Relaxed structures from a DFT study of interstitial H near the interface of amorphous Al2O3 on amorphous InGa3Zn2O8

They can include metastable forms and reference structures, such as a clean host or a free molecule. Learned potentials proposed many of the starting structures, and made any amorphous part.

A periodic cell (Al52Ga30HIn10O158Zn20, net moment 1 μB), relaxed in r2SCAN:
271
Lattice="11 0 0 0 11 0 0 0 25.3497" pbc="T T T"
Ga 8.37 3.927 0.236
O 7.879 9.404 0.219
O 0.298 9.929 0.287
In 2.518 3.911 0.447
Zn 7.592 0.365 0.726
Zn 3.628 0.671 0.685
O 5.599 7.203 0.7
Ga 9.596 9.112 0.926
Ga 5.541 5.243 0.968
Ga 3.452 7.357 1.002
O 8.968 5.479 1.15
O 5.798 3.206 1.207
O 3.686 5.481 1.157
O 1.529 7.748 1.197
In 0.004 6.208 1.264
O 8.98 2.828 1.606
O 3.009 2.285 1.664
Zn 10.918 2.875 1.701
O 3.31 10.084 1.708
O 0.376 1 1.777
Zn 1.452 9.722 1.911
O 8.99 10.577 2.127
O 6.264 0.354 2.164
O 0.816 4.455 2.299
O 9.861 7.813 2.314
Ga 6.021 2.096 2.618
O 6.001 5.509 2.801
Zn 8.305 6.405 2.758
O 3.937 7.809 2.786
O 7.251 7.998 3.07
Ga 10.29 0.386 3.169
Zn 8.692 3.658 3.287
Ga 2.811 1.998 3.442
Ga 5.626 7.28 3.355
Ga 3.858 9.838 3.438
In 7.281 10.012 3.451
O 0.377 9.834 3.598
O 0.927 6.703 3.825
O 7.269 2.446 3.931
O 4.63 2.532 3.859
Zn 4.761 4.572 3.906
Ga 10.703 8.073 3.948
O 2.869 0.324 4.106
Ga 1.257 4.794 4.062
O 9.984 1.871 4.275
O 8.707 5.239 4.295
Zn 2.767 7.123 4.304
O 5.421 9.739 4.392
O 1.743 2.934 4.561
O 3.089 5.209 4.677
O 8.65 10.675 4.914
O 2.95 8.889 5.026
Zn 1.616 10.334 5.12
Ga 8.281 1.512 5.205
O 5.182 7.188 5.177
Ga 5.437 2.429 5.573
O 5.862 4.236 5.62
O 10.014 7.98 5.614
O 0.489 4.686 5.795
Zn 10.665 2.905 5.862
Ga 4.618 8.815 5.969
O 6.616 1.125 6.099
In 7.781 4.979 6.187
Zn 4.776 5.834 6.428
O 8.713 2.856 6.499
In 2.41 3.857 6.52
Zn 10.713 6.308 6.569
O 3.988 2.394 6.735
In 9.076 9.537 6.672
O 0.57 10.276 6.684
O 4.495 10.407 6.992
O 7.035 9.124 7.183
O 0.918 2.454 7.428
O 1.331 7.011 7.416
Ga 6.277 10.785 7.363
O 9.163 5.72 7.485
Zn 1.505 0.6 7.693
O 6.302 5.938 7.664
Ga 0.851 8.708 7.725
O 3.623 5.049 7.772
O 4.202 7.985 7.767
O 8.794 0.206 8.066
O 10.101 8.773 8.408
Ga 4.37 1.874 8.451
In 7.976 2.184 8.458
O 6.058 1.127 8.687
Zn 2.837 6.667 8.69
Ga 3.827 9.719 8.662
In 6.163 7.776 8.761
O 3.075 0.679 8.891
O 2.014 9.4 8.93
Ga 5.408 4.773 8.957
Ga 0.33 2.685 9.197
O 7.082 3.94 9.187
Zn 8.716 5.095 9.228
O 9.612 3.191 9.525
O 5.434 9.636 9.645
O 0.187 0.83 9.698
O 4.445 3.233 9.688
Ga 9.51 7.82 9.841
Ga 9.526 10.892 9.781
O 1.56 3.896 9.863
O 4.874 6.265 9.973
O 7.777 7.257 9.955
Zn 1.807 10.942 10.313
O 10.033 6.157 10.405
Zn 6.221 0.198 10.535
O 8.121 0.945 10.542
O 2.097 6.835 10.62
Ga 3.033 3.285 10.855
O 9.808 9.384 10.93
In 0.712 5.319 11.214
O 2.93 9.781 11.325
O 2.346 1.713 11.565
In 9.066 2.586 11.582
Zn 7.844 6.264 11.706
Ga 4.466 6.359 11.754
Ga 2.211 8.223 11.842
O 3.529 4.652 12.044
O 5.204 0.946 12.061
O 10.962 3.37 12.123
O 8.229 4.439 12.209
O 6.106 6.948 12.41
Zn 3.492 0.207 12.49
O 10.083 0.892 12.651
Ga 9.95 8.934 12.736
Ga 0.867 1.481 12.768
O 3.517 7.457 12.963
O 8.551 7.747 12.96
O 0.664 8.192 12.959
Ga 6.007 1.914 13.337
O 0.595 5.524 13.334
O 1.811 0.002 13.501
O 7.855 2.001 13.46
Ga 6.851 8.255 13.537
O 5.976 3.71 13.727
Zn 4.108 4.224 13.773
O 6.971 10.168 13.831
Al 0.082 3.94 13.874
Al 7.831 4.052 13.876
Ga 8.766 0.39 13.954
O 1.156 2.584 14.187
Al 0.709 6.971 14.268
O 9.765 9.866 14.333
O 9.502 3.794 14.685
O 7.559 5.605 14.805
Al 3.764 7.533 14.786
O 4.253 5.754 15.045
O 5.49 1.397 15.11
O 5.845 7.678 15.061
O 3.394 9.329 15.089
Al 2.03 10.516 15.144
O 2.122 6.826 15.247
O 10.377 7.261 15.357
Al 6.479 10.936 15.377
O 3.318 3.479 15.502
Al 5.936 5.826 15.623
Al 8.786 6.534 15.777
O 8.129 0.418 15.869
Al 1.647 2.571 15.905
O 0.857 4.315 15.899
Al 2.554 5.188 15.889
Al 10.023 8.987 15.914
H 10.491 1.166 15.97
O 2.409 0.977 16.068
O 8.331 8.27 16.101
O 0.686 9.752 16.07
Al 4.842 2.75 16.177
O 10.808 1.945 16.436
Al 9.907 3.641 16.486
O 5.896 4.161 16.494
O 5.768 9.83 16.485
Al 6.65 8.262 16.742
Al 4.106 9.381 16.735
O 8.216 2.899 17.025
O 9.076 5.223 16.953
O 4.149 7.671 17.013
O 6.793 6.425 17.157
Al 7.41 4.443 17.399
Al 8.091 1.225 17.482
O 2.687 5.354 17.625
O 4.451 1.987 17.67
O 2.987 10.222 17.674
O 1.774 2.665 17.831
Al 1.226 9.674 17.806
Al 2.823 1.062 17.956
Al 2.987 7.021 18.176
O 1.528 8.002 18.229
O 10.329 9.159 18.166
O 6.651 0.621 18.296
O 10.472 3.564 18.276
Al 1.328 4.395 18.414
O 9.476 0.839 18.499
Al 0.059 1.857 18.481
O 6.95 8.587 18.46
O 1.038 0.282 18.583
O 0.253 5.803 18.61
Al 7.369 6.888 18.948
Al 9.6 5.128 19.002
Al 10.882 7.498 18.985
O 7.634 4.847 19.102
O 9.115 6.928 19.096
Al 5.276 1.594 19.223
Al 6.496 10.1 19.413
Al 9.573 10.287 19.377
O 3.549 0.969 19.682
O 4.84 9.393 19.665
O 3.574 6.844 19.808
O 6.098 2.96 20.125
O 1.993 4.318 20.125
O 6.071 6.489 20.092
O 0.593 1.961 20.231
O 8.082 10.095 20.241
Al 1.089 0.221 20.489
Al 6.255 4.748 20.544
O 5.88 0.512 20.615
O 2.194 9.794 20.587
O 9.905 4.765 20.712
O 0.31 7.543 20.705
Al 5.024 7.876 20.664
Al 3.875 10.491 20.689
O 10.552 10.387 20.799
Al 3.06 5.553 20.873
Al 1.409 3.072 21.27
O 4.488 4.635 21.393
Al 6.699 1.867 21.491
Al 0.168 5.874 21.585
Al 1.836 8.21 21.562
O 6.37 8.629 21.619
O 3.7 8.28 21.894
Al 7.73 9.611 21.915
O 8.373 2.39 21.98
O 7.297 4.925 22.043
O 1.923 6.312 21.979
Al 8.983 4.263 22.171
O 1.125 0.47 22.281
O 2.799 2.49 22.259
O 0.525 4.025 22.423
O 4.035 10.979 22.476
Al 10.74 10.232 22.616
Al 4.239 3.432 22.675
O 9.216 9.093 22.735
O 5.734 2.502 22.843
O 9.884 6.073 22.799
O 7.223 0.14 22.861
Al 2.602 0.868 23.058
O 0.935 8.892 23.054
O 5.091 6.43 23.379
Al 8.557 1.409 23.477
Al 6.663 5.806 23.458
Al 4.304 7.949 23.496
Al 5.491 10.84 23.529
Al 9.335 7.512 23.574
O 10.054 0.518 23.888
O 9.34 3.789 23.954
Al 0.104 3.998 24.098
O 7.663 7.149 24.056
O 5.473 9.18 24.152
O 4.119 3.525 24.431
O 2.972 8.039 24.64
O 2.179 0.578 24.706
Al 5.772 2.631 24.775
O 6.7 4.612 24.831
Al 1.148 8.422 24.797
O 5.182 0.903 24.893
O 7.596 1.952 24.872
O 0.986 5.202 25.008
O 10.363 7.737 24.998
O 0.58 2.621 25.099
Al 6.66 8.232 25.086
Al 0.475 0.779 25.253

A periodic cell (Al52Ga30HIn10O158Zn20, net moment 1 μB), relaxed in r2SCAN:
271
Lattice="11 0 0 0 11 0 0 0 25.3497" pbc="T T T"
Ga 8.367 3.91 0.224
O 7.878 9.386 0.209
O 0.295 9.908 0.271
In 2.509 3.903 0.449
Zn 7.601 0.348 0.719
Zn 3.623 0.675 0.701
O 5.594 7.189 0.68
Ga 9.594 9.092 0.923
Ga 5.538 5.231 0.957
Ga 3.45 7.347 0.997
O 8.961 5.469 1.13
O 5.794 3.196 1.201
O 3.684 5.471 1.154
O 1.525 7.732 1.189
In 10.998 6.192 1.267
O 8.981 2.819 1.595
O 3.003 2.288 1.676
Zn 10.922 2.857 1.709
O 3.309 10.08 1.711
O 0.37 0.979 1.77
Zn 1.45 9.716 1.9
O 8.996 10.562 2.117
O 6.275 0.348 2.158
O 0.811 4.446 2.305
O 9.869 7.8 2.32
Ga 6.036 2.089 2.612
Zn 8.303 6.402 2.741
O 6.014 5.508 2.784
O 3.946 7.81 2.775
O 7.255 8.003 3.046
Ga 10.29 0.368 3.174
Zn 8.703 3.662 3.274
Ga 5.633 7.28 3.338
Ga 3.863 9.843 3.437
Ga 2.825 2 3.457
In 7.293 10.013 3.452
O 0.388 9.823 3.598
O 0.953 6.706 3.824
O 7.286 2.444 3.921
O 4.649 2.527 3.857
Zn 4.782 4.565 3.893
Ga 10.717 8.062 3.954
O 2.872 0.324 4.111
Ga 1.277 4.801 4.063
O 10.01 1.879 4.258
O 8.73 5.246 4.275
Zn 2.794 7.126 4.302
O 5.432 9.755 4.386
O 1.757 2.94 4.572
O 3.113 5.21 4.659
O 8.69 10.682 4.893
O 2.971 8.892 5.03
Zn 1.622 10.322 5.125
Ga 8.314 1.524 5.197
O 5.2 7.206 5.162
Ga 5.479 2.436 5.563
O 5.904 4.244 5.601
O 10.066 7.993 5.639
Zn 10.703 2.916 5.848
O 0.526 4.707 5.804
Ga 4.646 8.838 5.965
O 6.658 1.131 6.093
In 7.822 4.997 6.178
Zn 4.823 5.834 6.398
O 8.748 2.88 6.477
In 2.443 3.863 6.523
Zn 10.765 6.321 6.603
O 4.031 2.406 6.726
In 9.126 9.562 6.671
O 0.604 10.285 6.709
O 4.551 10.432 6.992
O 7.092 9.136 7.191
O 0.949 2.468 7.421
Ga 6.337 10.8 7.375
O 9.192 5.749 7.477
O 1.34 7.035 7.514
O 6.34 5.965 7.639
Zn 1.544 0.624 7.7
O 3.663 5.068 7.738
O 4.245 8.023 7.757
Ga 0.875 8.742 7.79
O 8.816 0.249 8.038
Ga 4.428 1.891 8.441
In 8.02 2.226 8.446
O 10.121 8.881 8.483
O 6.114 1.149 8.691
Zn 2.933 6.702 8.67
Ga 3.878 9.753 8.662
In 6.205 7.79 8.757
O 3.127 0.705 8.887
Ga 5.46 4.798 8.939
O 2.068 9.43 8.966
Ga 0.367 2.722 9.194
O 7.133 3.981 9.172
Zn 8.777 5.145 9.238
O 9.647 3.223 9.499
O 5.487 9.659 9.646
O 0.231 0.857 9.695
O 4.502 3.26 9.666
Ga 9.575 10.898 9.737
O 1.631 3.932 9.805
O 4.877 6.285 9.927
Ga 9.528 7.869 9.897
O 7.815 7.225 9.961
O 10.168 6.222 10.324
Zn 1.869 10.996 10.328
Zn 6.288 0.222 10.549
O 8.195 0.973 10.541
O 2.299 6.897 10.723
Ga 3.084 3.309 10.817
O 9.77 9.44 10.977
In 0.827 5.394 11.159
O 2.966 9.836 11.368
O 2.424 1.742 11.547
In 9.106 2.608 11.57
Zn 7.73 6.276 11.723
Ga 4.285 6.421 11.681
Ga 2.189 8.332 11.949
O 5.279 1.04 12.031
O 10.993 3.491 11.977
O 3.477 4.67 12.035
O 8.237 4.466 12.187
O 5.974 6.904 12.384
Zn 3.619 0.224 12.518
O 10.236 1.086 12.774
Ga 1.024 1.553 12.792
Ga 9.804 9.024 12.793
O 3.462 7.5 13.044
O 8.434 7.791 12.967
O 0.598 8.3 12.999
O 0.622 5.607 13.3
Ga 6.116 1.876 13.382
O 1.914 0.08 13.538
Ga 6.67 8.237 13.495
O 7.965 2.085 13.583
O 5.985 3.686 13.706
Al 0.043 4.018 13.678
Zn 4.142 4.229 13.738
O 6.548 10.039 13.774
Al 7.826 4.069 13.852
O 1.248 2.809 14.109
Al 0.699 7.031 14.268
Ga 9.254 0.854 14.381
O 9.664 9.989 14.363
O 9.556 3.926 14.627
O 7.519 5.59 14.811
Al 3.739 7.527 14.852
O 5.491 1.373 15.116
O 4.207 5.723 15.054
O 5.784 7.623 15.102
O 3.347 9.32 15.143
Al 1.999 10.502 15.168
O 2.076 6.809 15.294
O 10.328 7.288 15.317
Al 6.436 10.845 15.306
O 3.316 3.457 15.522
Al 5.896 5.806 15.635
O 10.483 1.776 15.828
Al 1.663 2.595 15.841
Al 8.759 6.523 15.757
O 8.049 0.37 15.886
Al 2.569 5.174 15.899
Al 9.948 9.005 15.873
O 2.316 0.979 16.072
O 0.862 4.258 16.13
O 8.292 8.252 16.114
O 0.619 9.757 16.079
Al 4.832 2.712 16.182
Al 9.887 3.621 16.424
H 10.52 1.037 16.454
O 5.856 4.14 16.502
O 5.741 9.82 16.529
Al 6.612 8.242 16.751
Al 4.078 9.382 16.78
O 8.172 2.88 16.944
O 9.054 5.201 16.934
O 4.106 7.662 17.022
O 6.763 6.394 17.175
Al 7.386 4.427 17.372
Al 8.023 1.218 17.466
O 2.706 5.328 17.637
O 4.383 1.956 17.674
O 2.908 10.215 17.671
O 1.629 2.555 17.832
Al 1.159 9.64 17.823
Al 2.755 1.035 17.964
O 10.38 3.461 18.229
Al 2.95 7.002 18.174
O 1.481 7.964 18.22
O 10.296 9.131 18.199
O 6.619 0.625 18.336
Al 1.273 4.372 18.277
O 9.484 0.835 18.422
O 6.93 8.558 18.477
O 0.967 0.247 18.64
O 0.194 5.747 18.576
Al 0.03 1.859 18.681
Al 7.338 6.859 18.948
Al 9.55 5.08 18.992
Al 10.838 7.451 18.98
O 7.61 4.786 19.09
O 9.079 6.88 19.112
Al 5.223 1.564 19.228
Al 6.463 10.064 19.43
Al 9.567 10.287 19.373
O 4.788 9.368 19.622
O 3.481 0.946 19.695
O 3.548 6.831 19.798
O 6.063 2.913 20.133
O 1.958 4.279 20.057
O 6.041 6.445 20.084
O 8.067 10.145 20.229
O 0.561 1.92 20.354
Al 1.089 0.162 20.538
Al 6.227 4.704 20.533
O 5.798 0.466 20.628
Al 4.995 7.849 20.631
O 2.183 9.744 20.59
O 9.894 4.702 20.697
O 0.291 7.493 20.693
Al 3.866 10.466 20.697
Al 3.032 5.508 20.82
O 10.524 10.375 20.818
Al 1.428 3.086 21.274
O 4.454 4.597 21.371
Al 6.666 1.814 21.497
O 6.367 8.64 21.526
Al 0.154 5.832 21.575
Al 1.826 8.161 21.552
O 1.919 6.273 21.949
O 3.699 8.256 21.885
Al 7.721 9.608 21.894
O 8.346 2.362 21.961
O 7.273 4.895 22.028
Al 8.952 4.227 22.152
O 1.129 0.388 22.323
O 2.787 2.464 22.268
O 0.544 4.035 22.424
O 4.014 10.949 22.492
Al 10.721 10.191 22.634
Al 4.225 3.417 22.677
O 9.191 9.07 22.731
O 7.2 0.135 22.839
O 5.715 2.48 22.845
O 9.86 6.042 22.78
O 0.906 8.826 23.045
Al 2.595 0.845 23.079
Al 6.654 5.781 23.444
O 5.083 6.402 23.359
Al 8.552 1.406 23.47
Al 4.297 7.921 23.485
Al 5.475 10.822 23.532
Al 9.327 7.484 23.563
O 10.036 0.498 23.888
O 9.332 3.748 23.931
O 7.651 7.129 24.035
Al 0.095 3.986 24.092
O 5.484 9.151 24.117
O 4.109 3.513 24.433
O 2.97 8.024 24.632
O 2.176 0.577 24.729
Al 5.763 2.613 24.773
O 6.697 4.593 24.819
Al 1.14 8.392 24.791
O 5.173 0.884 24.896
O 7.585 1.936 24.865
O 0.974 5.19 25.007
O 10.348 7.713 24.995
O 0.568 2.61 25.094
Al 6.662 8.214 25.073
Al 0.465 0.765 25.253

A periodic cell (Al52Ga30HIn10O158Zn20, charge -1), relaxed in r2SCAN:
271
Lattice="11 0 0 0 11 0 0 0 25.3497" pbc="T T T"
Ga 8.363 3.927 0.25
O 7.874 9.402 0.253
O 0.29 9.941 0.311
In 2.507 3.921 0.445
Zn 7.574 0.351 0.732
Zn 3.61 0.688 0.681
O 5.621 7.219 0.777
Ga 5.538 5.244 0.966
Ga 3.439 7.362 1.002
Ga 9.594 9.115 0.951
O 5.796 3.196 1.216
O 3.685 5.491 1.158
O 8.968 5.473 1.18
O 1.523 7.757 1.205
In 10.997 6.219 1.266
O 8.972 2.824 1.619
O 3.005 2.3 1.668
Zn 10.911 2.89 1.703
O 3.309 10.108 1.718
O 0.377 1.018 1.783
Zn 1.457 9.727 1.918
O 6.283 0.337 2.196
O 8.998 10.576 2.164
O 0.812 4.468 2.297
O 9.87 7.816 2.336
Ga 6.042 2.085 2.618
O 6.016 5.497 2.796
Zn 8.322 6.4 2.798
O 3.93 7.826 2.777
O 7.274 7.996 3.102
Ga 10.311 0.395 3.178
Zn 8.692 3.654 3.296
Ga 5.632 7.284 3.289
Ga 2.829 2.005 3.444
Ga 3.872 9.85 3.438
In 7.317 10.006 3.501
O 0.396 9.846 3.609
O 0.952 6.72 3.82
O 7.284 2.426 3.944
O 4.652 2.529 3.856
Zn 4.793 4.567 3.915
Ga 10.719 8.083 3.967
O 2.886 0.335 4.118
Ga 1.268 4.81 4.053
O 10.007 1.875 4.285
O 8.713 5.216 4.321
Zn 2.792 7.121 4.31
O 5.436 9.739 4.388
O 1.757 2.946 4.546
O 3.11 5.203 4.656
O 2.964 8.894 5.018
O 8.696 10.665 4.97
O 5.176 7.181 5.125
Zn 1.639 10.34 5.133
Ga 8.313 1.497 5.216
Ga 5.482 2.413 5.56
O 5.903 4.22 5.619
O 10.017 7.991 5.616
O 0.513 4.714 5.777
Zn 10.668 2.953 5.878
Ga 4.631 8.799 5.947
O 6.641 1.09 6.082
In 7.809 4.945 6.231
Zn 4.819 5.848 6.406
O 8.744 2.805 6.525
In 2.447 3.865 6.484
Zn 10.749 6.346 6.593
O 4.02 2.389 6.699
O 0.609 10.218 6.698
In 9.187 9.591 6.779
O 4.526 10.386 6.963
O 7.125 9.143 7.226
O 0.974 2.509 7.39
O 1.454 6.972 7.376
Ga 6.293 10.761 7.358
O 9.245 5.621 7.48
O 6.343 5.957 7.63
Zn 1.438 0.602 7.724
O 3.68 5.026 7.728
O 4.261 7.979 7.737
Ga 0.943 8.653 7.751
O 8.959 0.178 8.257
O 10.183 8.533 8.316
Ga 4.395 1.864 8.413
In 8.036 2.112 8.511
Ga 3.857 9.721 8.644
O 6.075 1.112 8.653
Zn 2.931 6.646 8.698
O 3.124 0.644 8.831
In 6.198 7.776 8.761
Ga 5.452 4.761 8.92
O 2.075 9.339 8.977
O 7.127 3.926 9.078
Ga 0.393 2.726 9.173
Zn 8.775 5.082 9.251
O 0.372 0.844 9.465
O 9.67 3.179 9.529
O 4.476 3.225 9.645
O 5.461 9.638 9.631
Ga 9.524 7.791 9.82
O 1.611 3.925 9.868
O 4.862 6.239 9.917
O 7.809 7.145 9.908
Ga 9.676 0.096 10.123
Zn 1.909 0.008 10.332
O 10.144 6.154 10.348
Zn 6.204 0.224 10.55
O 8.035 1.065 10.549
O 2.271 6.823 10.719
Ga 3.089 3.275 10.845
O 9.754 9.342 10.871
In 0.766 5.319 11.25
O 2.967 9.812 11.361
O 2.392 1.717 11.526
In 9.084 2.634 11.611
Zn 7.699 6.27 11.711
Ga 4.27 6.379 11.69
O 10.321 0.804 11.881
Ga 2.182 8.298 11.911
O 5.19 1.026 12.036
O 3.531 4.618 12.051
O 10.946 3.44 12.167
O 8.19 4.47 12.181
O 5.948 6.924 12.349
Zn 3.519 0.229 12.568
Ga 0.864 1.513 12.699
Ga 9.802 8.946 12.686
O 8.393 7.771 12.892
O 0.574 8.229 12.929
O 3.439 7.478 13.027
Ga 6.103 1.86 13.344
O 0.657 5.559 13.324
O 1.789 0.023 13.491
O 7.961 1.964 13.453
Ga 6.655 8.239 13.483
O 6.015 3.666 13.71
Zn 4.132 4.176 13.788
O 6.537 10.044 13.771
Al 0.136 3.989 13.947
Al 7.833 4.095 13.869
O 1.253 2.624 14.115
O 9.577 9.913 14.222
H 10.476 1.419 14.324
Al 0.705 7.006 14.254
Ga 9.137 0.751 14.402
O 9.492 3.874 14.677
O 7.506 5.623 14.8
Al 3.715 7.531 14.848
O 4.203 5.735 15.044
O 5.485 1.386 15.09
O 5.776 7.639 15.088
O 3.312 9.34 15.114
Al 1.941 10.529 15.146
O 10.295 7.271 15.246
O 2.072 6.837 15.293
Al 6.393 10.856 15.303
O 3.311 3.457 15.5
Al 5.883 5.817 15.64
Al 9.928 8.999 15.735
O 0.846 4.345 15.804
Al 8.748 6.518 15.775
O 8.02 0.352 15.896
Al 1.488 2.518 15.919
Al 2.53 5.153 15.877
O 0.576 9.72 16.042
O 2.348 0.963 16.084
O 8.296 8.264 16.11
Al 4.81 2.727 16.17
O 10.772 2.009 16.488
Al 9.879 3.581 16.504
O 5.864 4.152 16.498
O 5.71 9.828 16.519
Al 6.6 8.261 16.738
Al 4.038 9.395 16.747
O 8.165 2.88 17.023
O 9.044 5.213 16.956
O 4.088 7.675 17.009
O 6.755 6.422 17.17
Al 7.383 4.431 17.402
Al 8.06 1.203 17.486
O 2.635 5.348 17.622
O 4.43 1.956 17.665
O 2.921 10.216 17.704
O 1.778 2.695 17.847
Al 1.128 9.678 17.803
Al 2.772 1.069 17.955
Al 2.924 7.016 18.166
O 1.485 8.013 18.237
O 6.622 0.624 18.33
O 10.441 3.616 18.331
O 10.326 9.181 18.309
Al 0.01 1.868 18.371
O 9.411 0.849 18.547
Al 1.298 4.389 18.453
O 6.908 8.586 18.463
O 0.996 0.294 18.586
O 0.249 5.826 18.689
Al 7.34 6.889 18.939
Al 9.585 5.137 19.015
Al 10.846 7.528 19.024
O 7.593 4.844 19.111
O 9.081 6.925 19.104
Al 5.243 1.595 19.225
Al 6.47 10.112 19.4
Al 9.53 10.316 19.429
O 3.521 0.981 19.694
O 4.825 9.406 19.706
O 3.547 6.85 19.798
O 6.051 2.976 20.139
O 1.993 4.318 20.15
O 6.053 6.505 20.107
O 0.565 1.982 20.206
O 8.03 10.059 20.273
Al 1.038 0.254 20.482
Al 6.24 4.764 20.543
O 5.853 0.527 20.643
O 2.156 9.818 20.627
O 9.856 4.794 20.743
Al 4.995 7.881 20.67
Al 3.837 10.511 20.696
O 0.262 7.573 20.753
Al 3.036 5.569 20.879
O 10.498 10.443 20.855
Al 1.386 3.062 21.264
O 4.476 4.675 21.43
Al 6.665 1.891 21.488
Al 0.136 5.888 21.588
Al 1.802 8.224 21.576
O 6.318 8.595 21.709
O 3.67 8.255 21.908
Al 7.69 9.584 21.942
O 8.339 2.387 22.002
O 1.891 6.32 21.984
O 7.273 4.931 22.061
Al 8.957 4.253 22.186
O 1.095 0.509 22.294
O 2.788 2.503 22.272
O 0.5 4.015 22.424
O 4.011 10.973 22.498
Al 10.72 10.254 22.635
Al 4.224 3.448 22.685
O 9.89 6.075 22.847
O 9.193 9.096 22.765
O 7.205 0.116 22.9
O 5.716 2.51 22.861
Al 2.581 0.88 23.059
O 0.919 8.918 23.08
Al 8.522 1.385 23.485
Al 6.653 5.815 23.474
O 5.077 6.435 23.488
Al 4.299 7.963 23.502
Al 5.471 10.834 23.541
Al 9.327 7.519 23.595
O 10.032 0.523 23.92
O 9.323 3.798 23.973
Al 0.088 4.017 24.095
O 7.657 7.15 24.087
O 5.451 9.188 24.204
O 4.112 3.53 24.448
O 2.162 0.591 24.712
O 2.964 8.057 24.652
Al 5.762 2.627 24.782
Al 1.139 8.44 24.809
O 5.175 0.902 24.909
O 7.584 1.948 24.888
O 6.699 4.616 24.85
O 0.981 5.214 25.012
O 10.354 7.75 25.023
O 0.567 2.64 25.107
Al 6.651 8.233 25.111
Al 0.459 0.794 25.258
